Relaxed structures: Mn2Rh3Sb

Biaxial strain was applied to Mn2Rh3Sb in the (0001) plane. Positive strain is tensile. Indices refer to the conventional cell of the ordered crystal (P-3m1). The atoms and the rest of the lattice relaxed, so that the only stress is the imposed one.

Mn2Rh3Sb (P-3m1), spin-polarized, relaxed in r2SCAN (VASP):
{"group": "P-3m1", "cell": {"a": 4.387, "c": 5.404}, "sites": [["Mn", "2d", "1/3", "2/3", 0.1555], ["Rh", "1a", 0, 0, 0], ["Rh", "2d", "1/3", "2/3", 0.6668], ["Sb", "1b", 0, 0, 0.5]]}

Mn2Rh3Sb (P-3m1), -3% biaxial strain in the (0001) plane, spin-polarized, relaxed in PBEsol (VASP):
{"group": "P-3m1", "cell": {"a": 4.211, "c": 5.517}, "sites": [["Mn", "2d", "1/3", "2/3", 0.1571], ["Rh", "1a", 0, 0, 0], ["Rh", "2d", "1/3", "2/3", 0.679], ["Sb", "1b", 0, 0, 0.5]]}

Mn2Rh3Sb (P-3m1), -3% biaxial strain in the (0001) plane, spin-polarized, relaxed in r2SCAN (VASP):
{"group": "P-3m1", "cell": {"a": 4.255, "c": 5.547}, "sites": [["Mn", "2d", "1/3", "2/3", 0.1554], ["Rh", "1a", 0, 0, 0], ["Rh", "2d", "1/3", "2/3", 0.6709], ["Sb", "1b", 0, 0, 0.5]]}

Mn2Rh3Sb (P-3m1), -1.5% biaxial strain in the (0001) plane, spin-polarized, relaxed in PBEsol (VASP):
{"group": "P-3m1", "cell": {"a": 4.276, "c": 5.429}, "sites": [["Mn", "2d", "1/3", "2/3", 0.1572], ["Rh", "1a", 0, 0, 0], ["Rh", "2d", "1/3", "2/3", 0.675], ["Sb", "1b", 0, 0, 0.5]]}

Mn2Rh3Sb (P-3m1), -1.5% biaxial strain in the (0001) plane, spin-polarized, relaxed in r2SCAN (VASP):
{"group": "P-3m1", "cell": {"a": 4.321, "c": 5.469}, "sites": [["Mn", "2d", "1/3", "2/3", 0.1556], ["Rh", "1a", 0, 0, 0], ["Rh", "2d", "1/3", "2/3", 0.6688], ["Sb", "1b", 0, 0, 0.5]]}

Mn2Rh3Sb (P-3m1), +1.5% biaxial strain in the (0001) plane, spin-polarized, relaxed in PBEsol (VASP):
{"group": "P-3m1", "cell": {"a": 4.406, "c": 5.303}, "sites": [["Mn", "2d", "1/3", "2/3", 0.1564], ["Rh", "1a", 0, 0, 0], ["Rh", "2d", "1/3", "2/3", 0.6689], ["Sb", "1b", 0, 0, 0.5]]}

Mn2Rh3Sb (P-3m1), +1.5% biaxial strain in the (0001) plane, spin-polarized, relaxed in r2SCAN (VASP):
{"group": "P-3m1", "cell": {"a": 4.452, "c": 5.347}, "sites": [["Mn", "2d", "1/3", "2/3", 0.1552], ["Rh", "1a", 0, 0, 0], ["Rh", "2d", "1/3", "2/3", 0.6648], ["Sb", "1b", 0, 0, 0.5]]}

Mn2Rh3Sb (P-3m1), +3% biaxial strain in the (0001) plane, spin-polarized, relaxed in PBEsol (VASP):
{"group": "P-3m1", "cell": {"a": 4.472, "c": 5.255}, "sites": [["Mn", "2d", "1/3", "2/3", 0.1557], ["Rh", "1a", 0, 0, 0], ["Rh", "2d", "1/3", "2/3", 0.6665], ["Sb", "1b", 0, 0, 0.5]]}

Mn2Rh3Sb (P-3m1), +3% biaxial strain in the (0001) plane, spin-polarized, relaxed in r2SCAN (VASP):
{"group": "P-3m1", "cell": {"a": 4.518, "c": 5.3}, "sites": [["Mn", "2d", "1/3", "2/3", 0.1547], ["Rh", "1a", 0, 0, 0], ["Rh", "2d", "1/3", "2/3", 0.6631], ["Sb", "1b", 0, 0, 0.5]]}

Mn2Rh3Sb (P-3m1), +3% biaxial strain in the (0001) plane, other dimensions held, spin-polarized, relaxed in PBEsol (VASP):
{"group": "P-3m1", "cell": {"a": 4.472, "c": 5.359}, "sites": [["Mn", "2d", "1/3", "2/3", 0.1549], ["Rh", "1a", 0, 0, 0], ["Rh", "2d", "1/3", "2/3", 0.667], ["Sb", "1b", 0, 0, 0.5]]}

Mn2Rh3Sb (P-3m1), +3% biaxial strain in the (0001) plane, other dimensions held, spin-polarized, relaxed in r2SCAN (VASP):
{"group": "P-3m1", "cell": {"a": 4.518, "c": 5.404}, "sites": [["Mn", "2d", "1/3", "2/3", 0.1537], ["Rh", "1a", 0, 0, 0], ["Rh", "2d", "1/3", "2/3", 0.6634], ["Sb", "1b", 0, 0, 0.5]]}
